Relaxed structures from a DFT study of Ta at the coincidence interface of Ru(0001) with Ti-terminated TiN(111)

They can include metastable forms and reference structures, such as a clean host or a free molecule. Learned potentials proposed many of the starting structures, and made any amorphous part.

A periodic cell (N39Ru95TaTi52), relaxed in r2SCAN with the first 42 atoms held:
187
Lattice="10.8172 0 0 -5.4086 9.368 0 5.4086 -3.1227 22.3658" pbc="T T T"
N 11.245 -1.65 18.346
N 12.058 1.209 18.323
N 4.123 1.935 18.346
N 9.988 3.342 18.346
N 8.332 -2.351 18.398
N 14.12 -0.964 18.357
N 6.186 -0.238 18.398
N 9.146 0.509 18.357
N 7.038 2.648 18.37
N 2.091 4.081 18.357
N 4.997 4.837 18.37
N 7.913 5.509 18.37
N 0.021 6.216 18.398
Ti 4.906 -1.505 19.528
Ti 7.875 -0.608 19.528
Ti 10.822 0.037 19.503
Ti 2.873 0.724 19.503
Ti 5.772 1.468 19.542
Ti 11.661 2.865 19.503
Ti 6.649 4.332 19.535
Ti 9.567 5.004 19.542
Ti 1.758 5.74 19.528
Ti 4.608 6.523 19.542
Ti 12.869 -2.195 19.551
Ti 8.705 2.208 19.551
Ti 3.782 3.613 19.551
Ru 5.323 3.512 21.736
Ru 8.022 3.593 21.736
Ru 6.603 5.89 21.736
Ru 10.685 -1.152 21.754
Ru 13.416 -1.059 21.762
Ru 3.972 1.2 21.754
Ru 6.758 1.179 21.762
Ru 9.415 1.167 21.762
Ru 12.058 1.209 21.77
Ru 2.526 3.518 21.762
Ru 10.7 3.578 21.754
Ru 3.865 5.813 21.762
Ru 9.325 6.002 21.762
Ru 8.022 -1.197 21.864
Ru 5.342 -1.083 21.864
Ru 1.175 5.907 21.864
Ru 5.273 0.409 1.527
Ru 7.974 0.44 1.533
Ru 3.949 2.765 1.548
Ru 6.634 2.77 1.517
Ru -0.087 5.11 1.532
Ru 2.608 5.133 1.526
Ru 5.295 5.126 1.517
Ru 8.006 5.108 1.522
Ru -1.462 7.43 1.532
Ru 1.237 7.458 1.506
Ru 3.931 7.487 1.533
Ru 2.587 0.403 1.581
Ru 10.677 0.448 1.588
Ru 1.263 2.786 1.58
Ru 9.354 2.785 1.55
Ru 6.635 7.455 1.551
Ru 6.632 -0.36 3.635
Ru 5.294 1.985 3.643
Ru 7.991 2.006 3.634
Ru -1.466 4.346 3.646
Ru 3.944 4.337 3.64
Ru 6.642 4.336 3.641
Ru -2.825 6.672 3.646
Ru -0.11 6.679 3.647
Ru 2.575 6.684 3.631
Ru 5.287 6.677 3.635
Ru 1.229 -0.363 3.66
Ru 3.946 -0.368 3.652
Ru 9.325 -0.345 3.67
Ru -0.126 2.015 3.661
Ru 2.6 1.992 3.668
Ru 1.247 4.353 3.652
Ru 2.585 0.424 5.787
Ru 5.29 0.431 5.817
Ru 7.971 0.457 5.791
Ru 10.694 0.451 5.779
Ru 1.236 2.788 5.786
Ru 3.954 2.776 5.81
Ru 6.644 2.785 5.814
Ru 9.333 2.796 5.812
Ru -0.122 5.129 5.819
Ru 2.592 5.121 5.815
Ru 5.29 5.114 5.816
Ru 7.982 5.121 5.817
Ru 3.927 7.441 5.792
Ru 6.62 7.45 5.816
Ru -1.481 7.453 5.819
Ru 1.235 7.466 5.822
Ru 12.042 -0.359 7.885
Ru 3.924 -0.349 7.91
Ru 6.623 -0.347 7.95
Ru 2.596 1.982 7.877
Ru 5.31 1.992 7.929
Ru 8.003 2.045 7.937
Ru 10.7 2.051 7.887
Ru 1.24 4.342 7.91
Ru 3.941 4.316 7.928
Ru 9.336 4.369 7.934
Ru 5.281 6.649 7.94
Ru -0.132 6.692 7.943
Ru 2.559 6.653 7.947
Ru 7.958 6.689 7.936
Ta 9.333 -0.35 7.969
Ru 6.636 4.337 7.96
Ru 2.531 0.397 9.972
Ru 10.677 0.529 10.027
Ru 1.299 2.776 9.965
Ru 5.262 0.37 10.064
Ru 7.954 0.481 10.144
Ru 3.955 2.674 10.065
Ru 6.675 2.789 10.095
Ru 9.414 2.864 10.078
Ru 2.584 5.085 10.075
Ru 5.261 5.076 10.096
Ru -0.06 5.158 10.071
Ru 7.959 5.164 10.095
Ru -1.504 7.479 10.078
Ru 1.23 7.476 10.077
Ru 3.877 7.474 10.133
Ru 6.52 7.501 10.078
Ti 5.02 -1.438 12.33
Ti 7.903 -0.751 12.348
Ti 10.828 -0.111 12.322
Ti 2.991 0.79 12.306
Ti 5.849 1.484 12.283
Ti 8.709 2.137 12.308
Ti 0.73 2.918 12.308
Ti 3.738 3.657 12.295
Ti 6.655 4.33 12.299
Ti 9.52 5.048 12.283
Ti 1.641 5.793 12.333
Ti 4.59 6.448 12.293
Ti 7.529 7.194 12.292
N 12.527 -0.472 13.44
N 10.384 1.64 13.448
N 2.466 2.44 13.436
N 9.567 -1.22 13.5
N 4.595 0.254 13.476
N 7.469 0.943 13.497
N 5.391 3.149 13.465
N 8.303 3.825 13.47
N 0.393 4.577 13.478
N 3.31 5.315 13.494
N 6.264 6.01 13.468
N -1.64 6.724 13.489
N 1.244 7.45 13.516
Ti 12.063 1.205 14.637
Ti 11.242 -1.681 14.677
Ti 3.332 -0.955 14.667
Ti 6.225 -0.238 14.685
Ti 9.147 0.484 14.68
Ti 4.153 1.937 14.671
Ti 7.051 2.638 14.681
Ti 9.975 3.361 14.675
Ti 2.072 4.091 14.668
Ti 4.988 4.826 14.679
Ti 7.917 5.521 14.678
Ti 0.002 6.241 14.684
Ti 2.91 6.98 14.692
N 12.905 -2.16 15.914
N 4.988 -1.44 15.938
N 7.895 -0.714 15.941
N 10.818 0.004 15.903
N 2.908 0.73 15.899
N 5.808 1.451 15.924
N 8.722 2.162 15.914
N 11.641 2.885 15.9
N 3.737 3.619 15.912
N 6.651 4.33 15.919
N 9.566 5.039 15.925
N 1.66 5.771 15.939
N 4.581 6.497 15.928
Ti 6.649 -1.915 17.201
Ti 9.565 -1.19 17.171
Ti 12.486 -0.471 17.153
Ti 4.564 0.247 17.168
Ti 7.47 0.969 17.165
Ti 10.393 1.678 17.154
Ti 2.483 2.417 17.153
Ti 5.386 3.138 17.159
Ti 8.316 3.831 17.158
Ti 0.412 4.567 17.17
Ti 3.329 5.3 17.163
Ti 6.25 6.021 17.158
Ti 9.152 6.721 17.164

A periodic cell (N39Ru95TaTi52), relaxed in r2SCAN with the first 42 atoms held:
187
Lattice="10.8172 0 0 -5.4086 9.368 0 5.4086 -3.1227 22.3658" pbc="T T T"
N 11.245 -1.65 18.346
N 12.058 1.209 18.323
N 4.123 1.935 18.346
N 9.988 3.342 18.346
N 8.332 -2.351 18.398
N 14.12 -0.964 18.357
N 6.186 -0.238 18.398
N 9.146 0.509 18.357
N 7.038 2.648 18.37
N 2.091 4.081 18.357
N 4.997 4.837 18.37
N 7.913 5.509 18.37
N 0.021 6.216 18.398
Ti 4.906 -1.505 19.528
Ti 7.875 -0.608 19.528
Ti 10.822 0.037 19.503
Ti 2.873 0.724 19.503
Ti 5.772 1.468 19.542
Ti 11.661 2.865 19.503
Ti 6.649 4.332 19.535
Ti 9.567 5.004 19.542
Ti 1.758 5.74 19.528
Ti 4.608 6.523 19.542
Ti 12.869 -2.195 19.551
Ti 8.705 2.208 19.551
Ti 3.782 3.613 19.551
Ru 5.323 3.512 21.736
Ru 8.022 3.593 21.736
Ru 6.603 5.89 21.736
Ru 10.685 -1.152 21.754
Ru 13.416 -1.059 21.762
Ru 3.972 1.2 21.754
Ru 6.758 1.179 21.762
Ru 9.415 1.167 21.762
Ru 12.058 1.209 21.77
Ru 2.526 3.518 21.762
Ru 10.7 3.578 21.754
Ru 3.865 5.813 21.762
Ru 9.325 6.002 21.762
Ru 8.022 -1.197 21.864
Ru 5.342 -1.083 21.864
Ru 1.175 5.907 21.864
Ru 5.272 0.409 1.527
Ru 7.967 0.439 1.526
Ru 3.945 2.766 1.545
Ru 6.631 2.768 1.52
Ru 9.349 2.785 1.546
Ru -0.09 5.11 1.532
Ru 2.604 5.134 1.532
Ru 5.29 5.127 1.518
Ru 8.003 5.107 1.52
Ru -1.466 7.43 1.534
Ru 1.232 7.457 1.505
Ru 3.928 7.484 1.534
Ru 2.58 0.402 1.586
Ru 10.677 0.447 1.588
Ru 1.259 2.785 1.585
Ru 6.628 7.456 1.552
Ru 3.943 -0.376 3.638
Ru 6.629 -0.354 3.645
Ru 9.312 -0.353 3.642
Ru 5.291 1.984 3.642
Ru 7.978 1.998 3.641
Ru -1.473 4.345 3.644
Ru 3.937 4.339 3.643
Ru 6.634 4.332 3.642
Ru -2.822 6.671 3.637
Ru -0.12 6.676 3.648
Ru 2.576 6.686 3.646
Ru 5.262 6.678 3.639
Ru 1.216 -0.357 3.685
Ru -0.127 2.015 3.66
Ru 2.586 1.997 3.66
Ru 1.239 4.352 3.656
Ru 2.586 0.434 5.772
Ru 5.276 0.43 5.816
Ru 7.97 0.441 5.817
Ru 10.653 0.445 5.774
Ru 1.225 2.779 5.794
Ru 3.94 2.774 5.807
Ru 6.629 2.784 5.819
Ru 9.322 2.798 5.806
Ru -0.138 5.127 5.819
Ru 2.582 5.12 5.818
Ru 5.276 5.113 5.816
Ru 7.972 5.122 5.815
Ru 6.612 7.431 5.788
Ru -1.5 7.459 5.825
Ru 1.217 7.462 5.822
Ru 3.918 7.461 5.823
Ru 3.923 -0.354 7.928
Ru 9.287 -0.351 7.932
Ta 11.999 -0.351 7.932
Ru 6.617 -0.336 7.941
Ru 2.582 2.003 7.884
Ru 5.288 1.989 7.932
Ru 7.99 2.019 7.928
Ru 10.674 2.049 7.893
Ru 1.221 4.341 7.909
Ru 3.928 4.311 7.928
Ru 9.313 4.368 7.927
Ru 5.226 6.64 7.944
Ru -0.156 6.692 7.942
Ru 2.56 6.67 7.943
Ru 7.96 6.675 7.938
Ru 6.618 4.343 7.96
Ru 2.456 0.386 10.047
Ru 10.572 0.553 10.042
Ru 1.264 2.771 9.968
Ru 5.25 0.372 10.072
Ru 7.937 0.454 10.067
Ru 3.937 2.676 10.066
Ru 6.659 2.784 10.095
Ru 9.386 2.881 10.067
Ru 2.559 5.09 10.073
Ru 5.239 5.059 10.099
Ru -0.082 5.159 10.066
Ru 7.937 5.162 10.101
Ru -1.532 7.474 10.089
Ru 1.203 7.472 10.062
Ru 3.842 7.5 10.084
Ru 6.501 7.47 10.131
Ti 5.027 -1.433 12.333
Ti 7.911 -0.75 12.334
Ti 10.892 -0.114 12.31
Ti 3.022 0.792 12.31
Ti 5.858 1.484 12.286
Ti 8.712 2.127 12.29
Ti 0.749 2.908 12.312
Ti 3.752 3.659 12.296
Ti 6.666 4.329 12.302
Ti 9.53 5.046 12.287
Ti 1.65 5.797 12.325
Ti 4.606 6.454 12.291
Ti 7.538 7.193 12.307
N 10.398 1.637 13.44
N 2.481 2.439 13.438
N 9.584 -1.214 13.48
N 12.551 -0.473 13.463
N 4.609 0.252 13.492
N 7.482 0.94 13.489
N 5.401 3.149 13.467
N 8.315 3.818 13.465
N 0.401 4.577 13.474
N 3.321 5.318 13.489
N 6.272 6.009 13.469
N -1.628 6.723 13.493
N 1.256 7.453 13.51
Ti 12.077 1.207 14.645
Ti 11.248 -1.682 14.683
Ti 3.346 -0.957 14.676
Ti 6.241 -0.237 14.684
Ti 9.162 0.481 14.664
Ti 4.164 1.939 14.675
Ti 7.063 2.635 14.676
Ti 9.981 3.358 14.674
Ti 2.08 4.095 14.665
Ti 4.996 4.827 14.681
Ti 7.923 5.518 14.681
Ti 0.013 6.241 14.683
Ti 2.917 6.981 14.685
N 12.911 -2.162 15.916
N 4.997 -1.44 15.939
N 7.904 -0.714 15.937
N 10.823 0.004 15.902
N 2.915 0.73 15.904
N 5.817 1.451 15.925
N 8.729 2.159 15.911
N 11.647 2.886 15.898
N 3.742 3.62 15.912
N 6.657 4.328 15.919
N 9.572 5.038 15.923
N 1.668 5.773 15.936
N 4.586 6.498 15.926
Ti 6.653 -1.915 17.2
Ti 9.566 -1.189 17.168
Ti 12.488 -0.471 17.154
Ti 4.567 0.247 17.169
Ti 7.475 0.97 17.163
Ti 10.394 1.677 17.152
Ti 2.485 2.418 17.154
Ti 5.39 3.138 17.158
Ti 8.318 3.831 17.157
Ti 0.416 4.566 17.168
Ti 3.332 5.301 17.162
Ti 6.253 6.021 17.16
Ti 9.155 6.719 17.166

A periodic cell (N39Ru95TaTi52), relaxed in r2SCAN with the first 42 atoms held:
187
Lattice="10.8172 0 0 -5.4086 9.368 0 5.4086 -3.1227 22.3658" pbc="T T T"
N 11.245 -1.65 18.346
N 12.058 1.209 18.323
N 4.123 1.935 18.346
N 9.988 3.342 18.346
N 8.332 -2.351 18.398
N 14.12 -0.964 18.357
N 6.186 -0.238 18.398
N 9.146 0.509 18.357
N 7.038 2.648 18.37
N 2.091 4.081 18.357
N 4.997 4.837 18.37
N 7.913 5.509 18.37
N 0.021 6.216 18.398
Ti 4.906 -1.505 19.528
Ti 7.875 -0.608 19.528
Ti 10.822 0.037 19.503
Ti 2.873 0.724 19.503
Ti 5.772 1.468 19.542
Ti 11.661 2.865 19.503
Ti 6.649 4.332 19.535
Ti 9.567 5.004 19.542
Ti 1.758 5.74 19.528
Ti 4.608 6.523 19.542
Ti 12.869 -2.195 19.551
Ti 8.705 2.208 19.551
Ti 3.782 3.613 19.551
Ru 5.323 3.512 21.736
Ru 8.022 3.593 21.736
Ru 6.603 5.89 21.736
Ru 10.685 -1.152 21.754
Ru 13.416 -1.059 21.762
Ru 3.972 1.2 21.754
Ru 6.758 1.179 21.762
Ru 9.415 1.167 21.762
Ru 12.058 1.209 21.77
Ru 2.526 3.518 21.762
Ru 10.7 3.578 21.754
Ru 3.865 5.813 21.762
Ru 9.325 6.002 21.762
Ru 8.022 -1.197 21.864
Ru 5.342 -1.083 21.864
Ru 1.175 5.907 21.864
Ru 5.28 0.407 1.53
Ru 7.978 0.438 1.535
Ru 3.954 2.763 1.546
Ru 6.641 2.766 1.519
Ru 9.36 2.782 1.546
Ru -0.08 5.107 1.53
Ru 2.615 5.133 1.528
Ru 5.3 5.125 1.519
Ru 8.013 5.106 1.518
Ru -1.456 7.427 1.526
Ru 1.243 7.455 1.5
Ru 3.937 7.482 1.528
Ru 6.64 7.453 1.545
Ru 2.592 0.401 1.581
Ru 10.687 0.447 1.584
Ru 1.269 2.783 1.583
Ru 3.956 -0.372 3.646
Ru 6.648 -0.358 3.64
Ru 9.338 -0.349 3.646
Ru 5.308 1.979 3.638
Ru 8 1.996 3.644
Ru -1.453 4.345 3.638
Ru 3.954 4.335 3.641
Ru 6.651 4.335 3.635
Ru -2.812 6.667 3.638
Ru -0.1 6.671 3.638
Ru 2.595 6.68 3.642
Ru 5.292 6.673 3.639
Ru 1.238 -0.361 3.665
Ru -0.11 2.005 3.665
Ru 2.611 1.988 3.668
Ru 1.26 4.349 3.652
Ru 2.604 0.421 5.784
Ru 5.305 0.437 5.802
Ru 8.003 0.438 5.816
Ru 10.707 0.448 5.779
Ru 1.256 2.779 5.794
Ru 3.975 2.769 5.813
Ru 6.65 2.78 5.799
Ru 9.366 2.793 5.789
Ru -0.106 5.12 5.814
Ru 2.613 5.118 5.822
Ru 5.305 5.106 5.815
Ru 8 5.116 5.808
Ru -1.465 7.443 5.806
Ru 1.253 7.445 5.795
Ru 3.942 7.442 5.798
Ru 6.645 7.438 5.801
Ru 3.953 -0.364 7.892
Ru 6.652 -0.367 7.907
Ru 9.383 -0.354 7.882
Ru 12.049 -0.359 7.863
Ru 2.629 1.974 7.878
Ru 5.338 1.977 7.935
Ru 8.034 2.03 7.915
Ru 10.713 2.02 7.891
Ru 1.263 4.337 7.911
Ru 3.965 4.307 7.933
Ru 6.657 4.334 7.945
Ru 9.356 4.358 7.924
Ru -0.109 6.681 7.926
Ru 5.287 6.661 7.92
Ru 7.981 6.678 7.927
Ru 2.6 6.676 7.952
Ru 2.58 0.378 9.951
Ta 8.029 0.511 9.991
Ru 10.754 0.512 9.985
Ru 1.321 2.765 9.964
Ru 5.277 0.351 10.086
Ru 3.991 2.657 10.07
Ru 6.677 2.8 10.11
Ru 9.481 2.891 10.086
Ru 2.609 5.108 10.074
Ru 5.286 5.091 10.099
Ru 7.983 5.148 10.088
Ru -0.03 5.155 10.064
Ru 1.235 7.418 10.069
Ru -1.468 7.459 10.06
Ru 3.902 7.469 10.079
Ru 6.541 7.501 10.06
Ti 5.012 -1.43 12.334
Ti 10.797 -0.098 12.313
Ti 2.973 0.795 12.301
Ti 5.838 1.495 12.294
Ti 8.691 2.155 12.329
Ti 0.717 2.915 12.308
Ti 3.726 3.656 12.292
Ti 6.648 4.336 12.312
Ti 9.516 5.057 12.284
Ti 1.629 5.789 12.338
Ti 4.588 6.444 12.3
Ti 7.521 7.196 12.286
Ti 7.883 -0.767 12.405
N 12.507 -0.47 13.431
N 2.455 2.441 13.437
N 9.555 -1.226 13.5
N 4.579 0.26 13.481
N 7.456 0.943 13.514
N 10.37 1.644 13.452
N 5.381 3.155 13.472
N 8.299 3.833 13.476
N 0.385 4.577 13.481
N 3.305 5.313 13.497
N 6.259 6.016 13.47
N -1.648 6.73 13.489
N 1.231 7.448 13.525
Ti 12.052 1.205 14.637
Ti 11.23 -1.677 14.674
Ti 3.319 -0.955 14.665
Ti 6.212 -0.233 14.697
Ti 9.137 0.485 14.687
Ti 4.14 1.939 14.671
Ti 7.045 2.636 14.684
Ti 9.969 3.365 14.679
Ti 2.066 4.09 14.668
Ti 4.979 4.827 14.685
Ti 7.912 5.528 14.68
Ti -0.004 6.244 14.686
Ti 2.9 6.973 14.701
N 12.899 -2.157 15.914
N 4.98 -1.438 15.94
N 7.888 -0.714 15.946
N 10.813 0.005 15.904
N 2.901 0.731 15.899
N 5.801 1.454 15.928
N 8.718 2.164 15.92
N 11.637 2.886 15.901
N 3.731 3.62 15.914
N 6.648 4.332 15.92
N 9.561 5.042 15.928
N 1.655 5.77 15.942
N 4.577 6.498 15.93
Ti 6.647 -1.914 17.204
Ti 9.563 -1.189 17.173
Ti 12.484 -0.47 17.152
Ti 4.559 0.247 17.171
Ti 7.468 0.97 17.169
Ti 10.39 1.678 17.154
Ti 2.48 2.418 17.154
Ti 5.382 3.139 17.161
Ti 8.312 3.831 17.159
Ti 0.411 4.568 17.17
Ti 3.327 5.3 17.166
Ti 6.249 6.022 17.16
Ti 9.15 6.722 17.165

A slab (N39Ru95TaTi52, net moment 8.2 μB), relaxed in r2SCAN with the first 42 atoms held:
187
Lattice="10.8172 0 0 -5.4086 9.368 0 0 0 33.02" pbc="T T F"
N 9.146 0.509 12.517
N 1.241 1.209 12.483
N 4.123 1.935 12.506
N 7.038 2.648 12.53
N -0.829 3.342 12.506
N 2.091 4.081 12.517
N 4.997 4.837 12.53
N -2.904 5.509 12.53
N 5.836 7.718 12.506
N -2.106 8.404 12.517
N 0.021 6.216 12.559
N 2.923 7.017 12.559
N 0.777 9.129 12.559
Ti 0.005 0.037 13.664
Ti 2.873 0.724 13.664
Ti 5.772 1.468 13.702
Ti 8.705 2.208 13.712
Ti 0.844 2.865 13.664
Ti 3.782 3.613 13.712
Ti 6.649 4.331 13.696
Ti -1.25 5.003 13.702
Ti 1.758 5.74 13.688
Ti 4.608 6.523 13.702
Ti -3.357 7.173 13.712
Ti -0.503 7.863 13.688
Ti 2.466 8.76 13.688
Ru 1.241 1.209 15.93
Ru 3.972 1.2 15.915
Ru 6.758 1.179 15.923
Ru 9.415 1.167 15.922
Ru 2.525 3.518 15.922
Ru 5.323 3.512 15.897
Ru -0.117 3.578 15.915
Ru 8.022 3.593 15.897
Ru 3.865 5.813 15.923
Ru 6.602 5.89 15.897
Ru -1.492 6.002 15.923
Ru 5.276 8.216 15.915
Ru -2.811 8.309 15.922
Ru 1.175 5.907 16.024
Ru 2.613 8.171 16.024
Ru -0.067 8.285 16.024
Ti 10.809 0.005 6.503
Ti 2.908 0.73 6.503
Ti 5.818 1.448 6.502
Ti 8.728 2.169 6.502
Ti 0.822 2.892 6.503
Ti 3.737 3.613 6.502
Ti 6.649 4.332 6.5
Ti -1.256 5.054 6.503
Ti 1.656 5.774 6.507
Ti 4.568 6.492 6.502
Ti -3.335 7.213 6.502
Ti -0.422 7.935 6.507
Ti 2.487 8.654 6.507
N 4.569 0.247 7.622
N 7.478 0.968 7.622
N -0.425 1.689 7.617
N 2.49 2.412 7.617
N 5.4 3.132 7.618
N 8.313 3.849 7.618
N 0.41 4.572 7.622
N 3.322 5.296 7.622
N 6.236 6.013 7.618
N -1.669 6.731 7.622
N 1.241 7.454 7.625
N 4.152 8.175 7.622
N -3.75 8.894 7.617
Ti 9.142 0.491 8.828
Ti 1.241 1.209 8.821
Ti 4.154 1.928 8.83
Ti 7.062 2.649 8.828
Ti -0.838 3.372 8.829
Ti 2.078 4.093 8.828
Ti 4.987 4.816 8.828
Ti -2.917 5.53 8.828
Ti -0.003 6.252 8.837
Ti 2.905 6.977 8.837
Ti 5.816 7.695 8.829
Ti -2.088 8.41 8.828
Ti 0.822 9.133 8.837
N 10.809 0.006 10.068
N 2.907 0.728 10.069
N 5.812 1.45 10.081
N 8.722 2.166 10.074
N 0.824 2.892 10.069
N 3.738 3.619 10.074
N 6.649 4.331 10.078
N -1.253 5.047 10.081
N 1.66 5.777 10.089
N 4.573 6.498 10.081
N -3.329 7.209 10.074
N -0.421 7.93 10.089
N 2.484 8.656 10.089
Ti 4.563 0.242 11.334
Ti 7.467 0.97 11.333
Ti -0.428 1.68 11.322
Ti 2.483 2.419 11.323
Ti 5.387 3.138 11.325
Ti 8.314 3.834 11.324
Ti 0.416 4.57 11.335
Ti 3.329 5.304 11.332
Ti 6.246 6.021 11.324
Ti -1.666 6.72 11.333
Ti 4.151 8.183 11.334
Ti -3.742 8.895 11.323
Ti 1.241 7.454 11.361
Ru -0.113 2.003 18.045
Ru 2.602 1.983 18.043
Ru 6.649 4.332 18.031
Ru -4.182 9.01 18.045
Ru 5.324 1.983 18.057
Ru 8.02 2.009 18.055
Ru 1.229 4.331 18.071
Ru 3.948 4.305 18.053
Ru -1.475 4.36 18.056
Ru 2.587 6.648 18.111
Ru -2.843 6.682 18.067
Ru -0.134 6.692 18.112
Ru 5.275 6.653 18.057
Ru -1.46 9.025 18.073
Ru 1.264 9.026 18.11
Ru 3.949 9.007 18.073
Ru 1.237 1.21 20.154
Ru 3.949 1.216 20.167
Ru 6.66 1.222 20.178
Ru 9.357 1.213 20.17
Ru -0.121 3.55 20.167
Ru 2.592 3.543 20.167
Ru 5.301 3.546 20.163
Ru 8 3.557 20.17
Ru -1.483 5.896 20.175
Ru 1.233 5.888 20.194
Ru 3.948 5.877 20.173
Ru 6.641 5.889 20.166
Ru -2.824 8.239 20.167
Ru -0.114 8.246 20.199
Ru 2.601 8.233 20.198
Ru 5.3 8.228 20.172
Ru -0.115 1.99 22.328
Ru 2.588 1.99 22.323
Ru 5.297 1.99 22.332
Ru 8.002 1.995 22.341
Ru -1.473 4.331 22.322
Ru 1.238 4.328 22.325
Ru 3.941 4.329 22.326
Ru 6.652 4.33 22.311
Ru -2.822 6.678 22.343
Ru -0.117 6.683 22.323
Ru 2.591 6.676 22.332
Ru 5.293 6.682 22.323
Ru -4.178 9.015 22.32
Ru -1.464 9.015 22.321
Ru 1.238 9.019 22.341
Ru 3.948 9.018 22.339
Ru 1.237 1.21 24.459
Ru 3.942 1.211 24.458
Ru 6.646 1.212 24.474
Ru 9.352 1.21 24.475
Ru -0.116 3.551 24.458
Ru 2.589 3.552 24.463
Ru 5.295 3.552 24.456
Ru 7.997 3.559 24.486
Ru -1.469 5.895 24.47
Ru 1.238 5.894 24.46
Ru 3.943 5.894 24.456
Ru 6.648 5.893 24.47
Ru -2.818 8.235 24.473
Ru -0.119 8.234 24.489
Ru 2.592 8.236 24.479
Ru 5.301 8.233 24.488
Ru -0.116 1.99 26.519
Ru 2.592 1.976 26.501
Ru 5.299 1.992 26.52
Ru 7.999 2.015 26.529
Ru -1.444 4.278 26.53
Ru 1.222 4.342 26.5
Ru 3.959 4.342 26.501
Ru 6.622 4.281 26.53
Ru -0.055 6.684 26.53
Ru 2.591 6.675 26.518
Ru 5.238 6.68 26.531
Ru 1.222 9.006 26.527
Ru 3.963 9.006 26.528
Ru -4.203 9.065 26.531
Ru -1.429 9.066 26.529
Ta -2.818 6.674 26.598
